Relaxed structures: Fm-3m CsF(110) on Pca21 ZrO2(110)

3 cells of CsF(110) on 2 of ZrO2(110), with [1-1-2] along [1-10]; the film is strained by +0.3% and −1.3% in the plane and +0.7% along its normal. The learned potential PET-MAD placed the film on the substrate, for up to three pairs of terminations. DFT then relaxed up to 6 Å on each side of the interface, with the rest of the substrate held and the rest of the film rigid, and the same atoms of each slab alone.

The interface (27 Cs, 27 F, 80 O and 40 Zr atoms), relaxed in r2SCAN+rVV10:
174
Lattice="0 7.3101 0 -10.1708 0 0 0 0 50.4" pbc="T T F"
O -6.729 0.464 7.184
O -1.644 0.464 7.184
O -8.956 3.359 7.152
O -3.87 3.359 7.152
O -6.319 3.262 7.359
O -1.233 3.262 7.359
Zr -5.152 1.582 7.633
Zr -0.067 1.582 7.633
Zr -10.133 4.946 7.601
Zr -5.048 4.946 7.601
O -9.315 6.869 7.694
O -4.23 6.869 7.694
O -6.858 5.369 8.514
O -1.773 5.369 8.514
Zr -7.617 3.383 8.937
Zr -2.532 3.383 8.937
Zr -7.601 7.21 8.95
Zr -2.515 7.21 8.95
O -8.891 1.692 9.261
O -3.805 1.692 9.261
O -6.326 1.618 9.382
O -1.24 1.618 9.382
O -9.399 4.556 9.374
O -4.314 4.556 9.374
O -6.909 3.972 10.803
O -1.823 3.972 10.803
O -8.907 6.861 10.755
O -3.821 6.861 10.755
O -6.36 6.755 10.918
O -1.275 6.755 10.918
Zr -10.14 1.262 11.069
Zr -5.055 1.262 11.069
Zr -5.103 5.088 11.213
Zr -0.018 5.088 11.213
O -9.458 3.098 11.669
O -4.373 3.098 11.669
O -6.919 1.59 12.12
O -1.833 1.59 12.12
Zr -7.62 6.93 12.632
Zr -2.534 6.93 12.632
Zr -7.62 3.395 12.757
Zr -2.534 3.395 12.757
O -8.899 5.247 12.884
O -3.814 5.247 12.884
O -9.462 0.697 12.979
O -4.376 0.697 12.979
O -6.357 5.114 13.011
O -1.271 5.114 13.011
O -8.899 3.077 14.429
O -3.814 3.077 14.429
O -6.919 0.184 14.462
O -1.833 0.184 14.462
O -6.357 2.944 14.557
O -1.271 2.944 14.557
Zr -10.163 4.796 14.683
Zr -5.077 4.796 14.683
Zr -10.163 1.261 14.808
Zr -5.077 1.261 14.808
O -9.462 6.601 15.32
O -4.376 6.601 15.32
O -6.919 5.098 15.772
O -1.833 5.098 15.772
Zr -7.62 3.129 16.284
Zr -2.534 3.129 16.284
Zr -7.62 6.904 16.409
Zr -2.534 6.904 16.409
O -8.899 1.446 16.536
O -3.814 1.446 16.536
O -9.462 4.205 16.631
O -4.376 4.205 16.631
O -6.357 1.312 16.664
O -1.271 1.312 16.664
O -6.919 3.693 18.114
O -1.833 3.693 18.114
O -8.899 6.585 18.081
O -3.814 6.585 18.081
O -6.357 6.452 18.209
O -1.271 6.452 18.209
Zr -10.163 0.994 18.335
Zr -5.077 0.994 18.335
Zr -10.163 4.769 18.46
Zr -5.077 4.769 18.46
O -9.462 2.799 18.972
O -4.376 2.799 18.972
O -6.928 1.292 19.404
O -1.817 1.293 19.437
Zr -7.639 6.633 19.913
Zr -2.544 6.613 19.903
Zr -7.611 3.131 20.003
Zr -2.526 3.099 20.057
O -8.905 4.953 20.182
O -3.816 4.958 20.183
O -9.47 0.389 20.312
O -4.347 0.425 20.288
O -6.37 4.858 20.327
O -1.267 4.783 20.35
O -6.355 2.703 21.743
O -8.908 2.764 21.673
O -3.797 2.807 21.705
O -1.782 7.08 21.729
O -6.862 7.192 21.742
O -1.284 2.64 21.918
Zr -5.067 1.035 22.121
Zr -5.074 4.49 22.069
Zr -0.001 4.466 22.102
Zr -0.062 0.934 22.174
O -4.407 6.335 22.622
O -9.389 6.26 22.685
O -1.687 4.807 23.33
Zr -7.707 2.789 23.357
O -6.825 4.795 23.355
Zr -2.602 2.854 23.604
Zr -2.604 6.673 23.587
Zr -7.596 6.774 23.579
O -8.886 1.119 23.73
O -3.765 1.147 23.69
O -4.298 3.885 23.888
O -1.31 0.873 24.013
O -6.4 1.191 23.953
O -9.33 3.805 23.962
F -3.013 6.101 25.553
F -2.297 3.032 25.691
F -7.611 6.585 25.671
Cs -0.157 5.434 26.058
Cs -5.873 4.386 26.18
Cs -4.382 0.996 26.417
Cs -10.085 1.749 26.483
F -8.449 4.673 28.149
F -1.527 7.256 28.216
Cs -3.027 4.742 28.397
F -5.119 2.638 28.483
Cs -7.166 7.205 28.546
F -5.074 6.06 30.036
Cs -3.288 1.159 30.367
Cs -6.927 3.569 30.421
Cs -0.042 5.976 30.445
F -8.511 1.062 30.591
F -1.749 3.629 30.587
F -5.117 2.358 32.564
Cs -0.032 2.358 32.564
F -8.507 4.795 32.564
Cs -3.422 4.795 32.564
Cs -6.812 7.232 32.564
F -1.727 7.232 32.564
F -8.507 1.14 34.682
Cs -3.422 1.14 34.682
Cs -6.812 3.577 34.682
F -1.727 3.577 34.682
F -5.117 6.013 34.682
Cs -0.032 6.013 34.682
F -5.117 2.358 36.801
Cs -0.032 2.358 36.801
F -8.507 4.795 36.801
Cs -3.422 4.795 36.801
Cs -6.812 7.232 36.801
F -1.727 7.232 36.801
F -8.508 1.136 38.893
F -1.727 3.573 38.893
F -5.117 6.01 38.893
Cs -3.434 1.14 38.95
Cs -6.824 3.576 38.95
Cs -0.044 6.013 38.95
Cs -0.019 2.365 41.054
Cs -3.41 4.801 41.054
Cs -6.8 7.238 41.054
F -5.115 2.366 41.207
F -8.505 4.803 41.207
F -1.725 7.239 41.207
F -8.499 1.138 42.991
F -1.719 3.574 42.991
F -5.109 6.011 42.991
Cs -3.419 1.144 43.189
Cs -6.809 3.581 43.189
Cs -0.029 6.018 43.189

The strained slab of Fm-3m CsF(110) alone (27 Cs and 27 F atoms), relaxed in r2SCAN+rVV10:
54
Lattice="0 7.3101 0 -10.1708 0 0 0 0 30.24" pbc="T T F"
Cs -3.408 1.125 6.664
Cs -6.795 3.563 6.666
Cs -0.019 5.996 6.665
F -8.491 1.125 6.822
F -1.714 3.561 6.823
F -5.099 5.998 6.823
F -5.103 2.342 8.63
F -8.494 4.778 8.629
F -1.714 7.215 8.628
Cs -0.018 2.34 8.762
Cs -3.408 4.778 8.768
Cs -6.799 7.215 8.763
F -8.499 1.118 10.939
Cs -3.413 1.117 10.88
Cs -6.805 3.554 10.881
F -1.716 3.554 10.94
F -5.11 5.991 10.94
Cs -0.022 5.99 10.884
F -5.111 2.333 13.019
Cs -0.026 2.333 13.019
F -8.502 4.769 13.019
Cs -3.416 4.769 13.019
Cs -6.806 7.206 13.019
F -1.721 7.206 13.019
F -8.502 1.114 15.137
Cs -3.416 1.114 15.137
Cs -6.806 3.551 15.137
F -1.721 3.551 15.137
F -5.111 5.988 15.137
Cs -0.026 5.988 15.137
F -5.111 2.333 17.256
Cs -0.026 2.333 17.256
F -8.502 4.769 17.256
Cs -3.416 4.769 17.256
Cs -6.806 7.206 17.256
F -1.721 7.206 17.256
F -8.502 1.11 19.348
F -1.722 3.547 19.348
F -5.112 5.984 19.348
Cs -3.428 1.114 19.405
Cs -6.819 3.551 19.405
Cs -0.038 5.987 19.405
Cs -0.014 2.339 21.509
Cs -3.404 4.776 21.509
Cs -6.794 7.213 21.509
F -5.109 2.34 21.662
F -8.499 4.777 21.662
F -1.719 7.214 21.662
F -8.494 1.112 23.446
F -1.713 3.549 23.446
F -5.104 5.985 23.446
Cs -3.413 1.119 23.644
Cs -6.804 3.555 23.644
Cs -0.023 5.992 23.644

The interface (27 Cs, 27 F, 80 O and 40 Zr atoms), relaxed in r2SCAN+rVV10:
174
Lattice="0 7.3101 0 -10.1708 0 0 0 0 50.4" pbc="T T F"
O -7.349 5.507 6.711
O -2.263 5.507 6.711
Zr -7.817 3.627 7.478
Zr -2.732 3.627 7.478
O -6.318 1.583 7.581
O -1.233 1.583 7.581
O -8.8 1.667 7.599
O -3.714 1.667 7.599
Zr -7.548 7.285 7.642
Zr -2.463 7.285 7.642
O -9.598 4.38 7.741
O -4.513 4.38 7.741
O -8.927 6.842 9.098
O -3.842 6.842 9.098
Zr -10.154 1.344 9.216
Zr -5.069 1.344 9.216
O -7.006 4.057 9.181
O -1.921 4.057 9.181
O -6.351 6.774 9.274
O -1.265 6.774 9.274
Zr -10.163 5.056 9.537
Zr -5.078 5.056 9.537
O -9.506 3.089 10.06
O -4.421 3.089 10.06
O -6.958 1.618 10.425
O -1.873 1.618 10.425
Zr -7.651 6.98 11.013
Zr -2.566 6.98 11.013
Zr -7.636 3.383 11.142
Zr -2.551 3.383 11.142
O -9.47 0.701 11.32
O -4.384 0.701 11.32
O -8.896 5.254 11.25
O -3.811 5.254 11.25
O -6.359 5.104 11.366
O -1.274 5.104 11.366
O -6.919 0.184 12.815
O -1.833 0.184 12.815
O -8.899 3.077 12.782
O -3.814 3.077 12.782
O -6.357 2.944 12.91
O -1.271 2.944 12.91
Zr -10.163 4.796 13.036
Zr -5.077 4.796 13.036
Zr -10.163 1.261 13.161
Zr -5.077 1.261 13.161
O -9.462 6.601 13.673
O -4.376 6.601 13.673
O -6.919 5.098 14.125
O -1.833 5.098 14.125
Zr -7.62 3.129 14.637
Zr -2.534 3.129 14.637
Zr -7.62 6.904 14.762
Zr -2.534 6.904 14.762
O -8.899 1.446 14.889
O -3.814 1.446 14.889
O -6.357 1.312 15.017
O -1.271 1.312 15.017
O -9.462 4.205 14.984
O -4.376 4.205 14.984
O -8.899 6.585 16.434
O -3.814 6.585 16.434
O -6.919 3.693 16.467
O -1.833 3.693 16.467
O -6.357 6.452 16.562
O -1.271 6.452 16.562
Zr -10.163 0.994 16.688
Zr -5.077 0.994 16.688
Zr -10.163 4.769 16.813
Zr -5.077 4.769 16.813
O -9.462 2.799 17.325
O -4.376 2.799 17.325
O -6.919 1.297 17.777
O -1.833 1.297 17.777
Zr -7.62 6.637 18.29
Zr -2.534 6.637 18.29
Zr -7.62 3.102 18.415
Zr -2.534 3.102 18.415
O -8.899 4.954 18.541
O -3.814 4.954 18.541
O -9.462 0.403 18.636
O -4.376 0.403 18.636
O -6.357 4.821 18.669
O -1.271 4.821 18.669
O -3.809 2.748 20.063
O -8.905 2.808 20.067
O -6.907 7.183 20.149
O -1.842 7.172 20.113
O -1.278 2.644 20.22
O -6.36 2.684 20.22
Zr -5.029 4.485 20.29
Zr -0.033 4.517 20.331
Zr -0.067 0.919 20.407
Zr -5.07 0.954 20.481
O -9.446 6.269 20.979
O -4.399 6.314 20.995
O -1.871 4.825 21.41
O -6.705 4.808 21.672
Zr -7.708 2.829 21.923
Zr -2.499 2.864 22.004
O -8.925 1.111 22.12
O -9.556 3.833 22.245
O -4.316 3.908 22.202
Zr -7.616 6.639 22.17
O -1.333 0.985 22.313
O -3.83 1.16 22.272
Zr -2.612 6.532 22.256
O -6.399 1.128 22.399
Zr -5.548 4.472 23.645
Zr -10.145 0.543 23.735
O -8.928 6.234 23.738
O -7.356 3.539 23.766
O -1.804 3.474 23.76
O -3.923 6.283 23.821
O -1.256 6.194 23.947
O -6.41 6.383 23.89
Zr -5.079 0.697 23.993
Zr -0.015 4.308 24.093
O -4.959 2.741 24.593
O -9.792 2.172 24.759
F -5.258 0.363 26.046
F -9.799 4.699 26.097
Cs -3.135 4.587 26.342
Cs -7.379 2.55 26.536
Cs -0.453 0.08 27.056
F -1.962 2.293 27.322
Cs -7.042 6.128 28.579
Cs -3.986 1.21 28.697
F -5.553 3.727 28.654
F -8.727 1.177 28.854
Cs -0.282 3.69 28.932
F -2.106 6.068 28.866
Cs -3.8 4.84 30.832
F -8.681 5.001 30.803
F -5.551 7.25 30.838
F -2.067 2.437 30.928
Cs -7.112 2.466 30.911
Cs -0.378 0.024 30.957
F -8.841 1.233 33.012
Cs -3.755 1.233 33.012
F -5.45 3.67 33.012
Cs -0.365 3.67 33.012
Cs -7.145 6.106 33.012
F -2.06 6.106 33.012
F -5.45 0.015 35.13
Cs -0.365 0.015 35.13
Cs -7.145 2.451 35.13
F -2.06 2.451 35.13
F -8.841 4.888 35.13
Cs -3.755 4.888 35.13
F -8.841 1.233 37.249
Cs -3.755 1.233 37.249
F -5.45 3.67 37.249
Cs -0.365 3.67 37.249
Cs -7.145 6.106 37.249
F -2.06 6.106 37.249
F -5.45 0.011 39.341
F -2.059 2.447 39.341
F -8.84 4.884 39.341
Cs -0.353 0.014 39.398
Cs -7.133 2.451 39.398
Cs -3.743 4.888 39.398
Cs -3.767 1.239 41.502
Cs -0.377 3.676 41.502
Cs -7.157 6.113 41.502
F -8.843 1.241 41.655
F -5.452 3.677 41.655
F -2.062 6.114 41.655
F -5.458 0.012 43.439
F -2.068 2.449 43.439
F -8.848 4.886 43.439
Cs -0.367 0.019 43.637
Cs -7.148 2.456 43.637
Cs -3.758 4.892 43.637
